Relaxed structures from a DFT study of Al(CH3)3 adsorbed on Al/Sc-terminated Al3Sc(111) precovered with 2.5 acac per nm²

They can include metastable forms and reference structures, such as a clean host or a free molecule. Learned potentials proposed many of the starting structures, and made any amorphous part.

A slab (Al85C28H44O10Sc28), relaxed in rev-vdW-DF2 with the first 56 atoms held:
195
Lattice="15.3199 0 0 -7.66 13.2674 0 0 0 27.5" pbc="T T F"
Sc 0 0 6
Al 7.66 0 6
Al 2.736 0.948 6
Al 10.396 0.948 6
Sc 5.471 1.895 6
Al 13.131 1.895 6
Al 0.547 2.843 6
Al 8.207 2.843 6
Al 3.283 3.791 6
Sc 10.943 3.791 6
Al -1.641 4.738 6
Al 6.019 4.738 6
Sc 1.094 5.686 6
Al 8.754 5.686 6
Al -3.83 6.634 6
Al 3.83 6.634 6
Al -1.094 7.581 6
Sc 6.566 7.581 6
Al 1.641 8.529 6
Al 9.301 8.529 6
Sc -3.283 9.477 6
Al 4.377 9.477 6
Al -0.547 10.424 6
Al 7.113 10.424 6
Al -5.471 11.372 6
Sc 2.189 11.372 6
Al -2.736 12.32 6
Al 4.924 12.32 6
Al 6.019 0.316 8.364
Al 13.678 0.316 8.364
Al 1.094 1.264 8.364
Sc 8.754 1.264 8.364
Al 3.83 2.211 8.364
Al 11.49 2.211 8.364
Sc -1.094 3.159 8.364
Al 6.566 3.159 8.364
Al 1.641 4.107 8.364
Al 9.301 4.107 8.364
Sc 4.377 5.054 8.364
Al 12.037 5.054 8.364
Al -0.547 6.002 8.364
Al 7.113 6.002 8.364
Al 2.189 6.95 8.364
Sc 9.848 6.95 8.364
Al -2.736 7.897 8.364
Al 4.924 7.897 8.364
Sc 0 8.845 8.364
Al 7.66 8.845 8.364
Al -4.924 9.793 8.364
Al 2.736 9.793 8.364
Al -2.189 10.74 8.364
Sc 5.471 10.74 8.364
Al 0.547 11.688 8.364
Al 8.207 11.688 8.364
Sc -4.377 12.636 8.364
Al 3.283 12.636 8.364
Al 4.385 0.635 10.713
Sc 12.047 0.605 10.686
Al 7.162 1.56 10.713
Al 4.925 3.47 10.714
Al 10.369 5.333 10.713
Al 2.718 5.386 10.726
Sc -2.203 6.307 10.744
Al 0.525 7.261 10.727
Sc 3.257 8.223 10.748
Al 5.996 9.136 10.735
Sc 8.746 10.133 10.716
Al 3.807 11.029 10.742
Al -3.807 11.062 10.737
Sc -1.085 12.006 10.715
Al -0.551 1.571 10.833
Sc 2.168 2.527 10.833
Al 9.871 2.52 10.766
Al 12.537 3.488 10.784
Al -0.006 4.405 10.771
Sc 7.62 4.433 10.833
Al 5.43 6.307 10.8
Al 8.209 7.282 10.752
Al -4.41 8.199 10.761
Al -1.623 9.156 10.815
Al 1.093 10.094 10.768
Al 6.531 11.953 10.84
Al -6.036 12.975 10.785
Al 1.643 12.958 10.769
Sc 5.574 1.903 13.049
Al 13.067 1.905 13.05
Al 8.278 2.695 13.007
Al 3.395 3.881 12.962
Al 11.424 6.702 13.03
Al -5.357 11.43 12.966
Al 10.382 0.941 13.065
Al -1.671 4.745 13.131
Sc 1.07 5.682 13.12
Al 8.872 5.788 13.057
Al 3.749 6.639 13.115
Al 9.248 8.536 13.123
Sc -3.336 9.475 13.129
Al -0.476 10.434 13.12
Al 4.833 12.249 13.09
Al 7.713 0.005 13.154
Sc 6.55 7.508 13.174
Al -1.076 7.587 13.195
Al 7.069 10.273 13.168
Sc 2.19 11.338 13.203
Al -2.684 12.399 13.184
Sc 7.661 13.216 13.22
Al 2.915 0.876 13.279
Al 5.986 4.726 13.329
Al 1.574 8.53 13.323
Al 4.406 9.482 13.258
Al 0.361 2.895 13.397
Sc 10.921 3.822 13.443
O -2.773 7.686 14.297
O -2.044 10.841 14.334
O 13.362 0.197 14.413
O 0.624 1.502 14.598
O 7.535 11.474 14.576
O 5.892 3.293 14.657
O 1.04 4.196 14.667
O 12.508 4.689 14.718
O 6.412 5.975 14.754
C 2.003 1.351 15.101
C -3.559 8.603 15.244
H 1.998 12.445 15.237
O 10.146 3.499 15.345
H 10.277 7.017 15.508
C 2.049 3.876 15.556
C 2.496 2.605 15.709
C -2.04 10.546 15.703
H -5.811 12.517 15.675
C 13.405 0.15 15.778
H 2.784 5.891 15.755
Al 2.482 9.637 15.754
C 7.215 11.424 15.883
C 2.45 11.668 15.896
C 6.049 3.316 15.975
C -2.666 4.834 16.029
C 2.074 0.227 16.125
H 11.668 1.351 16.123
H 13.205 2.226 16.137
H -0.536 4.969 16.122
C 6.567 5.748 16.061
H -1.361 6.533 16.131
C -4.478 7.761 16.093
C -2.707 9.45 16.104
H 7.774 9.39 16.077
H 3.481 11.996 16.109
H 5.098 9.504 16.201
H -0.223 11.568 16.188
H 5.203 1.371 16.281
H 6.969 1.43 16.296
H -0.016 8.858 16.321
C 12.723 1.276 16.444
H 3.308 2.485 16.43
C 2.516 5.025 16.39
H 8.085 7.178 16.417
H 4.325 7.902 16.383
H 3.097 0.162 16.529
C -1.421 5.498 16.51
C -1.261 11.487 16.546
C 6.413 12.407 16.451
H -1.703 12.495 16.486
C 6.06 1.979 16.622
C 10.501 3.709 16.562
C 6.346 4.502 16.64
H 10.109 8.42 16.584
C 4.194 8.983 16.553
C 7.877 10.335 16.639
C 0.99 8.74 16.747
H 8.966 10.525 16.71
C 7.105 6.89 16.841
H 1.188 7.66 16.832
H 6.442 7.766 16.772
H 1.871 11.779 16.834
C 11.685 4.383 16.917
H -3.931 7.22 16.89
H 1.377 0.407 16.964
H 3.394 4.75 16.989
H 1.712 5.36 17.068
H -2.684 9.231 17.181
H 12.77 1.196 17.538
H 9.472 2.079 17.488
H 8.588 3.611 17.502
H 6.308 12.394 17.538
C 9.588 3.168 17.625
H -1.382 5.522 17.607
H 4.12 9.136 17.648
H 7.463 10.213 17.648
H -1.254 11.157 17.592
H 6.054 2.043 17.718
H 6.474 4.441 17.721
H 0.972 9.147 17.777
H 7.24 6.631 17.9
H 11.886 4.529 17.978
H 9.957 3.369 18.638

A slab (Al85C28H44O10Sc28), relaxed in rev-vdW-DF2 with the first 56 atoms held:
195
Lattice="15.3199 0 0 -7.66 13.2674 0 0 0 27.5" pbc="T T F"
Sc 0 0 6
Al 7.66 0 6
Al 2.736 0.948 6
Al 10.396 0.948 6
Sc 5.471 1.895 6
Al 13.131 1.895 6
Al 0.547 2.843 6
Al 8.207 2.843 6
Al 3.283 3.791 6
Sc 10.943 3.791 6
Al -1.641 4.738 6
Al 6.019 4.738 6
Sc 1.094 5.686 6
Al 8.754 5.686 6
Al -3.83 6.634 6
Al 3.83 6.634 6
Al -1.094 7.581 6
Sc 6.566 7.581 6
Al 1.641 8.529 6
Al 9.301 8.529 6
Sc -3.283 9.477 6
Al 4.377 9.477 6
Al -0.547 10.424 6
Al 7.113 10.424 6
Al -5.471 11.372 6
Sc 2.189 11.372 6
Al -2.736 12.32 6
Al 4.924 12.32 6
Al 6.019 0.316 8.364
Al 13.678 0.316 8.364
Al 1.094 1.264 8.364
Sc 8.754 1.264 8.364
Al 3.83 2.211 8.364
Al 11.49 2.211 8.364
Sc -1.094 3.159 8.364
Al 6.566 3.159 8.364
Al 1.641 4.107 8.364
Al 9.301 4.107 8.364
Sc 4.377 5.054 8.364
Al 12.037 5.054 8.364
Al -0.547 6.002 8.364
Al 7.113 6.002 8.364
Al 2.189 6.95 8.364
Sc 9.848 6.95 8.364
Al -2.736 7.897 8.364
Al 4.924 7.897 8.364
Sc 0 8.845 8.364
Al 7.66 8.845 8.364
Al -4.924 9.793 8.364
Al 2.736 9.793 8.364
Al -2.189 10.74 8.364
Sc 5.471 10.74 8.364
Al 0.547 11.688 8.364
Al 8.207 11.688 8.364
Sc -4.377 12.636 8.364
Al 3.283 12.636 8.364
Sc 2.239 2.513 10.718
Al 0.067 4.447 10.719
Sc 7.673 4.409 10.694
Sc -2.17 6.31 10.687
Al 8.188 7.286 10.723
Al -4.385 8.231 10.709
Al -1.652 9.121 10.685
Al 6.019 9.171 10.717
Sc -1.071 11.978 10.706
Al 6.538 12.001 10.743
Al -6.046 12.949 10.722
Sc 12.06 0.661 10.807
Al -0.543 1.637 10.777
Al 7.066 1.561 10.769
Al 9.886 2.515 10.821
Al 4.944 3.477 10.81
Al 12.588 3.481 10.802
Al 2.769 5.406 10.775
Al 10.404 5.367 10.778
Al 5.46 6.3 10.764
Al 0.547 7.289 10.778
Sc 3.271 8.215 10.76
Al 1.075 10.054 10.797
Al 3.809 11.042 10.786
Al -3.85 11.095 10.764
Al 1.645 12.963 10.78
Al 4.391 0.622 10.858
Sc 8.762 10.102 10.885
Al 8.174 2.73 12.983
Al 0.636 2.922 13.028
Al -1.48 4.738 12.983
Al 8.69 5.685 12.987
Al -3.787 6.664 12.99
Al -0.768 10.345 13.026
Al 4.841 12.244 13.037
Al 7.659 0.03 13.098
Sc 15.227 0.092 13.119
Al 3.32 3.955 13.069
Al -1.116 7.57 13.134
Sc 6.61 7.618 13.134
Sc -3.36 9.449 13.069
Al 4.483 9.445 13.086
Al 6.974 10.578 13.116
Al -2.767 12.254 13.08
Al 2.636 0.889 13.169
Al 6.009 4.774 13.161
Sc 1.14 5.751 13.213
Sc 2.075 11.326 13.22
Al 10.299 0.867 13.313
Sc 10.94 3.887 13.259
Al 3.876 6.644 13.267
Al 13.253 2.123 13.414
Al 9.377 8.295 13.364
Sc 5.431 1.892 13.544
Al -5.551 11.529 13.504
Al 1.57 8.428 13.774
O 3.04 9.59 14.383
O 0.526 10.046 14.371
O 9.276 4.68 14.521
O 11.805 5.539 14.54
O 11.907 2.594 14.608
O -4.778 9.112 14.57
O 14.103 1.011 14.707
O 3.595 1.572 14.709
O 7.998 8.186 14.688
C 11.131 1.462 15.155
H 0.185 4.787 15.162
C -5.275 10.34 15.239
C 0.745 11.197 15.203
C 3.157 10.554 15.403
H -1.31 11.891 15.428
O 6.189 1.904 15.502
H 9.27 2.518 15.63
C 13.39 0.416 15.728
H 5.303 10.489 15.702
H -3.254 11.037 15.652
C 9.231 5.093 15.8
C 11.58 5.861 15.82
C 7.976 8.969 15.817
C 2.038 11.271 15.762
C 12.057 0.565 15.882
C 0.99 5.047 15.88
H 7.176 5.63 15.886
Al 2.356 6.535 15.887
H -2.409 7.508 15.934
H 1.634 0.194 15.96
C 3.347 1.453 16.009
H 1.247 1.914 15.982
C 8.836 9.992 16.026
C -0.427 11.631 16.032
C 10.077 1.965 16.131
H 1.512 4.106 16.113
H 4.392 4.923 16.215
C -4.183 10.805 16.195
H 7.202 12.175 16.165
H 7.501 3.954 16.282
H 6.038 8.221 16.344
C 4.357 10.412 16.262
C 1.941 1.163 16.396
C 7.894 4.974 16.423
C 10.352 5.617 16.43
H -1.696 5.971 16.431
C -2.622 6.569 16.488
H 2.179 12.02 16.542
H 9.608 1.095 16.619
H 0.543 8.357 16.627
H -0.148 12.527 16.607
H 11.626 0.034 16.733
C 5.713 1.781 16.686
C 4.013 5.816 16.742
H 4.324 9.416 16.737
H -0.717 10.833 16.741
H -4.49 11.72 16.727
C 6.594 12.935 16.689
H 0.432 5.355 16.785
H 4.847 6.527 16.83
C 6.984 8.504 16.831
H 10.528 2.603 16.914
H -3.968 10.021 16.946
C 4.345 1.57 16.958
C 1.533 8.02 16.976
H 8.696 10.549 16.957
H 4.346 11.164 17.059
H 14.942 0.364 17.19
H 2.142 8.913 17.173
H 7.36 7.605 17.346
H 1.829 1.122 17.487
H 7.698 1.736 17.517
H 7.899 5.237 17.489
H 10.245 5.915 17.474
H -2.847 6.808 17.535
H 5.997 12.439 17.463
H 6.788 9.274 17.589
H 3.739 5.508 17.77
C 6.664 1.879 17.85
H 4.046 1.478 18.002
H 1.371 7.528 17.956
H 6.588 2.877 18.313
H 6.416 1.141 18.628

A slab (Al85C28H44O10Sc28), relaxed in rev-vdW-DF2 with the first 56 atoms held:
195
Lattice="15.3199 0 0 -7.66 13.2674 0 0 0 27.5" pbc="T T F"
Sc 0 0 6
Al 7.66 0 6
Al 2.736 0.948 6
Al 10.396 0.948 6
Sc 5.471 1.895 6
Al 13.131 1.895 6
Al 0.547 2.843 6
Al 8.207 2.843 6
Al 3.283 3.791 6
Sc 10.943 3.791 6
Al -1.641 4.738 6
Al 6.019 4.738 6
Sc 1.094 5.686 6
Al 8.754 5.686 6
Al -3.83 6.634 6
Al 3.83 6.634 6
Al -1.094 7.581 6
Sc 6.566 7.581 6
Al 1.641 8.529 6
Al 9.301 8.529 6
Sc -3.283 9.477 6
Al 4.377 9.477 6
Al -0.547 10.424 6
Al 7.113 10.424 6
Al -5.471 11.372 6
Sc 2.189 11.372 6
Al -2.736 12.32 6
Al 4.924 12.32 6
Al 6.019 0.316 8.364
Al 13.678 0.316 8.364
Al 1.094 1.264 8.364
Sc 8.754 1.264 8.364
Al 3.83 2.211 8.364
Al 11.49 2.211 8.364
Sc -1.094 3.159 8.364
Al 6.566 3.159 8.364
Al 1.641 4.107 8.364
Al 9.301 4.107 8.364
Sc 4.377 5.054 8.364
Al 12.037 5.054 8.364
Al -0.547 6.002 8.364
Al 7.113 6.002 8.364
Al 2.189 6.95 8.364
Sc 9.848 6.95 8.364
Al -2.736 7.897 8.364
Al 4.924 7.897 8.364
Sc 0 8.845 8.364
Al 7.66 8.845 8.364
Al -4.924 9.793 8.364
Al 2.736 9.793 8.364
Al -2.189 10.74 8.364
Sc 5.471 10.74 8.364
Al 0.547 11.688 8.364
Al 8.207 11.688 8.364
Sc -4.377 12.636 8.364
Al 3.283 12.636 8.364
Al 4.38 0.643 10.696
Sc 12.036 0.599 10.689
Al 7.161 1.552 10.706
Al 4.927 3.484 10.7
Al 2.721 5.391 10.719
Sc -2.187 6.275 10.677
Al 0.525 7.258 10.736
Al 8.22 7.279 10.745
Sc 3.274 8.225 10.731
Al 6.014 9.135 10.75
Al 3.805 11.029 10.743
Al -6.095 13.007 10.707
Al -0.571 1.58 10.828
Sc 2.165 2.532 10.816
Al 9.873 2.53 10.772
Al 12.536 3.477 10.779
Al 0 4.395 10.763
Sc 7.632 4.443 10.848
Al 10.391 5.367 10.754
Al 5.433 6.309 10.795
Al -4.384 8.224 10.786
Al -1.629 9.135 10.805
Al 1.074 10.067 10.803
Sc 8.756 10.116 10.767
Al -3.794 11.054 10.764
Al 6.521 11.946 10.848
Sc -1.091 11.973 10.764
Al 1.63 12.945 10.779
Al -5.415 11.546 12.85
Al 3.392 3.892 12.946
Al -3.824 6.731 12.947
Sc 5.577 1.946 13.022
Al 8.28 2.692 13.002
Al 10.376 0.935 13.081
Al 13.05 1.911 13.061
Al -1.664 4.756 13.133
Sc 1.084 5.664 13.114
Al 8.899 5.841 13.063
Al 3.757 6.642 13.109
Al -1.057 7.547 13.091
Al 4.811 12.252 13.097
Al -2.701 12.491 13.144
Al 7.693 0.009 13.167
Al 2.892 0.925 13.23
Sc 6.565 7.508 13.177
Al 7.094 10.273 13.19
Sc 2.178 11.326 13.219
Sc 7.643 13.227 13.222
Al 5.988 4.736 13.327
Al 1.63 8.505 13.253
Al 9.295 8.527 13.282
Al 4.411 9.483 13.264
Sc -3.209 9.559 13.297
Al -0.485 10.328 13.256
Al 0.352 2.901 13.394
Sc 10.915 3.83 13.437
O 13.351 0.234 14.407
O 0.618 1.506 14.586
O 5.885 3.288 14.648
O -4.983 9.398 14.647
O -3.186 11.413 14.557
O 7.479 11.488 14.6
O 1.044 4.193 14.668
O 12.486 4.718 14.703
O 6.391 5.965 14.762
C 2.006 1.351 15.077
C -2.254 10.603 15.222
H 1.91 12.409 15.226
O 10.121 3.538 15.334
C 2.057 3.868 15.552
C -4.117 8.868 15.566
H -0.786 12.16 15.61
H -5.814 12.506 15.608
C 2.498 2.595 15.702
Al 2.389 9.593 15.739
C 13.371 0.19 15.774
H 2.794 5.881 15.757
H 10.229 6.947 15.767
C -2.865 9.414 15.787
C 7.145 11.443 15.9
C 2.306 11.62 15.907
C 6.038 3.292 15.965
C -2.681 4.851 16.016
H -1.323 6.508 16.015
C 2.08 0.205 16.076
H 11.636 1.401 16.093
H 13.177 2.268 16.126
C 6.52 5.73 16.07
H -0.058 8.584 16.096
H 7.641 9.395 16.105
C -1.326 11.362 16.143
H 5.223 1.321 16.239
H -0.549 4.935 16.161
H 3.31 11.955 16.215
H 6.985 1.415 16.28
H 4.986 9.507 16.272
C 12.687 1.32 16.428
H 3.311 2.466 16.42
C 2.528 5.012 16.389
H 7.959 7.229 16.444
C 10.69 7.731 16.391
H 4.234 7.892 16.427
H 3.107 0.119 16.465
C -1.431 5.513 16.483
H -2.231 8.851 16.476
C 6.351 12.438 16.459
C 6.062 1.945 16.596
C 10.479 3.742 16.553
C 6.313 4.477 16.642
C 4.081 8.97 16.597
H -0.591 10.696 16.608
C 0.891 8.611 16.652
C 7.764 10.336 16.668
H 1.197 7.565 16.819
H 6.294 7.729 16.815
H 8.855 10.494 16.758
H 1.636 11.71 16.783
H 1.391 0.374 16.924
C 11.672 4.403 16.906
C 7 6.885 16.869
H -1.933 11.835 16.941
H 3.409 4.733 16.983
H -3.83 7.282 16.993
H 1.728 5.343 17.073
H 9.914 8.108 17.08
H 12.72 1.241 17.523
H 9.429 2.124 17.473
H 8.569 3.668 17.501
H 6.23 12.429 17.543
C 9.562 3.21 17.616
H -1.416 5.623 17.575
H 0.7 9.053 17.649
H 6.041 1.996 17.693
H 6.427 4.414 17.724
H 3.974 9.116 17.69
H 7.324 10.228 17.668
H 7.152 6.618 17.923
H 11.88 4.541 17.968
H 9.94 3.397 18.629

A slab (Al85C28H44O10Sc28), relaxed in rev-vdW-DF2 with the first 56 atoms held:
195
Lattice="15.3199 0 0 -7.66 13.2674 0 0 0 27.5" pbc="T T F"
Sc 0 0 6
Al 7.66 0 6
Al 2.736 0.948 6
Al 10.396 0.948 6
Sc 5.471 1.895 6
Al 13.131 1.895 6
Al 0.547 2.843 6
Al 8.207 2.843 6
Al 3.283 3.791 6
Sc 10.943 3.791 6
Al -1.641 4.738 6
Al 6.019 4.738 6
Sc 1.094 5.686 6
Al 8.754 5.686 6
Al -3.83 6.634 6
Al 3.83 6.634 6
Al -1.094 7.581 6
Sc 6.566 7.581 6
Al 1.641 8.529 6
Al 9.301 8.529 6
Sc -3.283 9.477 6
Al 4.377 9.477 6
Al -0.547 10.424 6
Al 7.113 10.424 6
Al -5.471 11.372 6
Sc 2.189 11.372 6
Al -2.736 12.32 6
Al 4.924 12.32 6
Al 6.019 0.316 8.364
Al 13.678 0.316 8.364
Al 1.094 1.264 8.364
Sc 8.754 1.264 8.364
Al 3.83 2.211 8.364
Al 11.49 2.211 8.364
Sc -1.094 3.159 8.364
Al 6.566 3.159 8.364
Al 1.641 4.107 8.364
Al 9.301 4.107 8.364
Sc 4.377 5.054 8.364
Al 12.037 5.054 8.364
Al -0.547 6.002 8.364
Al 7.113 6.002 8.364
Al 2.189 6.95 8.364
Sc 9.848 6.95 8.364
Al -2.736 7.897 8.364
Al 4.924 7.897 8.364
Sc 0 8.845 8.364
Al 7.66 8.845 8.364
Al -4.924 9.793 8.364
Al 2.736 9.793 8.364
Al -2.189 10.74 8.364
Sc 5.471 10.74 8.364
Al 0.547 11.688 8.364
Al 8.207 11.688 8.364
Sc -4.377 12.636 8.364
Al 3.283 12.636 8.364
Sc 12.037 0.614 10.687
Al 4.949 3.435 10.749
Sc 7.643 4.44 10.694
Al 10.399 5.326 10.696
Al 2.754 5.37 10.735
Al 5.412 6.28 10.718
Al 0.54 7.259 10.742
Al 8.22 7.251 10.733
Sc 3.278 8.21 10.74
Al 5.988 9.145 10.693
Al -3.801 11.004 10.685
Al 3.795 11.026 10.737
Sc -1.089 12.011 10.731
Al -0.563 1.569 10.83
Al 7.126 1.587 10.788
Sc 2.161 2.538 10.795
Al 9.84 2.526 10.818
Al 12.536 3.487 10.789
Al -0.006 4.4 10.784
Sc -2.203 6.309 10.784
Al -4.419 8.147 10.822
Al -1.617 9.157 10.752
Al 1.062 10.065 10.818
Sc 8.752 10.104 10.793
Al 6.523 11.945 10.824
Al 1.65 12.946 10.751
Al -6.057 12.987 10.754
Al 4.39 0.611 10.874
Al -5.277 11.527 12.917
Al 3.444 3.85 12.988
Al 8.809 5.618 12.995
Sc 6.528 7.54 13.013
Al 7.818 0.017 13.055
Al 10.387 0.948 13.082
Al 13.073 1.9 13.063
Al 8.222 2.797 13.104
Al 5.962 4.79 13.069
Sc 1.123 5.664 13.121
Al -0.968 7.61 13.106
Sc -3.287 9.428 13.134
Al 6.97 10.308 13.113
Al 4.793 12.248 13.083
Al 2.801 0.948 13.171
Al -1.66 4.747 13.191
Al 3.834 6.621 13.209
Al 11.461 6.629 13.161
Al 9.198 8.687 13.167
Al -0.546 10.392 13.194
Sc 2.168 11.328 13.237
Al -2.689 12.212 13.208
Sc 7.62 13.173 13.207
Al 1.652 8.5 13.277
Al 4.384 9.47 13.258
Al 0.362 2.873 13.368
Sc 5.569 1.866 13.467
Sc 10.927 3.788 13.498
O 8.392 7.183 14.211
O 13.384 0.167 14.414
O 0.667 1.454 14.532
O -4.907 9.02 14.499
O 1.05 4.147 14.635
O 7.534 11.432 14.562
O 5.406 0.064 14.738
O 12.521 4.664 14.782
C -4.262 7.796 15.029
C 2.031 1.32 15.095
H 2.031 12.43 15.209
O 5.74 2.7 15.38
O 10.185 3.413 15.392
H -2.355 8.862 15.372
C 8.796 6.832 15.513
C 2.001 3.832 15.587
H -5.753 12.458 15.587
C 13.38 0.072 15.778
C 2.449 2.566 15.766
H 7.361 5.276 15.825
H 2.75 5.838 15.778
Al 2.356 9.575 15.77
C 10.076 7.05 15.855
C -3.111 8.256 15.911
C 7.166 11.329 15.851
C 2.274 11.607 15.921
H -0.87 5.947 15.99
C -2.095 13.117 16.038
C 2.06 0.163 16.081
H 11.587 1.189 16.113
C -2.611 4.682 16.101
H 7.369 9.223 16.085
H -1.298 11.13 16.088
H -3.068 11.216 16.131
H 13.08 2.127 16.186
C 7.732 6.19 16.327
H -2.567 7.397 16.325
H -0.183 9.049 16.279
H 4.952 9.483 16.286
C 2.424 4.999 16.421
H 4.263 7.842 16.353
H 3.24 11.895 16.37
C 6.359 12.3 16.434
C 12.636 1.149 16.458
H 3.211 2.438 16.536
H -0.551 4.285 16.494
H 6.862 6.86 16.453
H 8.823 10.135 16.49
C -2.148 11.701 16.502
H 3.039 0.132 16.58
C 5.769 2.268 16.587
C 10.51 3.641 16.613
C -1.27 5.116 16.594
C 4.063 8.904 16.581
C 7.721 10.155 16.569
H 0.828 7.656 16.714
C 0.786 8.757 16.712
H 1.489 11.725 16.693
H 10.406 6.696 16.835
H -3.496 8.867 16.75
H 1.28 0.295 16.854
C 5.751 0.897 16.926
C 11.716 4.274 16.982
H 1.585 5.372 17.031
H 3.252 4.733 17.09
H 5.94 4.289 17.306
H 8.117 5.926 17.322
H 8.549 3.523 17.449
H 6.207 12.239 17.514
H 12.662 1.04 17.55
H 9.484 2.033 17.583
H 7.416 10.135 17.622
H -2.119 11.637 17.597
C 9.555 3.132 17.655
C 5.761 3.284 17.701
H -1.312 5.415 17.651
H 3.96 8.989 17.681
H 0.798 9.087 17.769
H 5.834 0.639 17.982
H 11.934 4.368 18.046
H 4.777 3.281 18.202
H 6.507 3.043 18.473
H 9.855 3.408 18.675

A slab (Al85C28H44O10Sc28), relaxed in rev-vdW-DF2 with the first 56 atoms held:
195
Lattice="15.3199 0 0 -7.66 13.2674 0 0 0 27.5" pbc="T T F"
Sc 0 0 6
Al 7.66 0 6
Al 2.736 0.948 6
Al 10.396 0.948 6
Sc 5.471 1.895 6
Al 13.131 1.895 6
Al 0.547 2.843 6
Al 8.207 2.843 6
Al 3.283 3.791 6
Sc 10.943 3.791 6
Al -1.641 4.738 6
Al 6.019 4.738 6
Sc 1.094 5.686 6
Al 8.754 5.686 6
Al -3.83 6.634 6
Al 3.83 6.634 6
Al -1.094 7.581 6
Sc 6.566 7.581 6
Al 1.641 8.529 6
Al 9.301 8.529 6
Sc -3.283 9.477 6
Al 4.377 9.477 6
Al -0.547 10.424 6
Al 7.113 10.424 6
Al -5.471 11.372 6
Sc 2.189 11.372 6
Al -2.736 12.32 6
Al 4.924 12.32 6
Al 6.019 0.316 8.364
Al 13.678 0.316 8.364
Al 1.094 1.264 8.364
Sc 8.754 1.264 8.364
Al 3.83 2.211 8.364
Al 11.49 2.211 8.364
Sc -1.094 3.159 8.364
Al 6.566 3.159 8.364
Al 1.641 4.107 8.364
Al 9.301 4.107 8.364
Sc 4.377 5.054 8.364
Al 12.037 5.054 8.364
Al -0.547 6.002 8.364
Al 7.113 6.002 8.364
Al 2.189 6.95 8.364
Sc 9.848 6.95 8.364
Al -2.736 7.897 8.364
Al 4.924 7.897 8.364
Sc 0 8.845 8.364
Al 7.66 8.845 8.364
Al -4.924 9.793 8.364
Al 2.736 9.793 8.364
Al -2.189 10.74 8.364
Sc 5.471 10.74 8.364
Al 0.547 11.688 8.364
Al 8.207 11.688 8.364
Sc -4.377 12.636 8.364
Al 3.283 12.636 8.364
Sc 8.771 10.088 10.635
Al 4.397 0.65 10.717
Al 7.103 1.592 10.72
Al 12.586 3.481 10.744
Al -0.011 4.426 10.726
Sc 7.654 4.417 10.659
Al 2.718 5.355 10.714
Sc 3.325 8.197 10.732
Al 1.118 10.101 10.748
Al -3.806 11.057 10.749
Al 3.841 11.064 10.693
Sc -1.034 12.023 10.748
Al 1.66 12.956 10.729
Sc 12.07 0.662 10.767
Al -0.507 1.576 10.793
Al 9.823 2.495 10.775
Al 4.901 3.52 10.76
Al 10.374 5.357 10.778
Al 5.477 6.318 10.836
Sc -2.183 6.37 10.802
Al 8.198 7.244 10.809
Al 0.557 7.283 10.753
Al -4.381 8.195 10.771
Al 6.046 9.14 10.761
Al -1.625 9.172 10.806
Al 6.564 11.983 10.838
Al -6.003 12.941 10.836
Sc 2.229 2.513 10.879
Al -1.725 4.678 12.944
Al 1.709 8.53 13.025
Al 9.337 8.502 13.039
Al 4.422 9.662 13.046
Al 7.151 10.358 13.029
Al -2.745 12.3 12.955
Al 10.326 0.891 13.062
Sc 5.38 1.896 13.104
Al 8.066 2.863 13.079
Al 0.449 2.967 13.056
Al 6.009 4.712 13.053
Sc 1.033 5.742 13.126
Sc -3.302 9.443 13.146
Al -5.485 11.3 13.075
Sc 2.189 11.374 13.105
Al 4.896 12.301 13.113
Sc 10.86 3.679 13.16
Al 8.735 5.639 13.178
Al 3.747 6.558 13.204
Al -0.48 10.399 13.178
Al 7.7 0.194 13.304
Al 13.231 2.015 13.251
Sc -7.641 13.252 13.334
Al 11.34 6.511 13.367
Sc 6.536 7.574 13.446
Al -0.995 7.715 13.361
Al 2.841 0.674 13.519
Al 3.228 3.932 13.481
O -2.087 10.981 14.232
O 10.674 2.017 14.476
O 0.631 11.023 14.505
O -0.205 6.535 14.649
O -2.301 8.261 14.581
O 6.007 12.834 14.59
O 4.056 1.512 14.679
O 4.733 7.305 14.691
O 1.454 0.743 14.821
C 12.06 2.018 15.04
C 0.279 12.333 15.107
C -3.113 7.178 15.176
C 3.62 2.794 15.261
H 11.869 4.198 15.321
O 7.294 7.937 15.347
H 5.654 3.546 15.534
C -2.041 11.494 15.55
H 2.398 12.74 15.463
H -4.794 8.505 15.646
C -0.9 6.054 15.741
C 1.393 1.672 15.829
H -0.697 1.98 15.805
H -4.164 11.49 15.84
C 5.298 13.011 15.758
C 12.21 0.842 15.95
C 12.089 3.275 15.896
C -2.212 6.292 15.944
C -0.954 12.195 15.911
C 4.494 7.457 15.989
H 2.4 7.923 16.006
C 1.435 12.74 16.003
C 2.388 2.583 16.052
C 4.733 3.382 16.12
H 0.484 4.475 16.115
H 2.772 6.198 16.084
C -4.164 7.738 16.126
H 5.059 10.939 16.238
H 13.078 3.438 16.342
H 8.953 0.496 16.384
H 10.483 6.919 16.431
C 3.099 7.188 16.445
C -3.238 11.203 16.372
C 0.08 1.688 16.533
H 4.428 4.367 16.511
C 6.831 8.118 16.526
H -3.305 10.127 16.585
H 11.332 3.205 16.701
C -0.044 5.267 16.673
C 5.428 11.867 16.709
H 2.181 3.337 16.817
H -2.644 5.831 16.835
H -0.187 0.69 16.905
H 11.653 0.896 16.895
C 5.48 7.873 16.867
H 1.527 12.044 16.858
H -0.963 12.655 16.902
H 4.979 2.73 16.97
H -3.708 8.163 17.04
H 6.488 11.696 16.962
H -6.128 12.222 17.023
H 0.719 5.91 17.139
H 8.264 9.551 17.205
H -3.192 11.746 17.322
H 0.066 2.398 17.367
H -0.638 4.81 17.476
H 3.021 7.226 17.539
H 5.072 0.676 17.586
C 7.797 8.617 17.561
H 4.861 12.051 17.632
H 8.61 7.887 17.694
H 5.187 8.012 17.908
C -6.017 12.49 18.088
Al 2.583 0.95 18.386
C 4.554 0.86 18.538
H 7.317 8.802 18.53
H -7.023 12.489 18.54
H -5.447 11.672 18.563
H 4.985 1.769 18.985
H 4.806 0.02 19.212
H 1.994 3.358 19.253
C 1.717 2.324 19.523
H 0.618 2.271 19.563
H 2.078 2.178 20.557
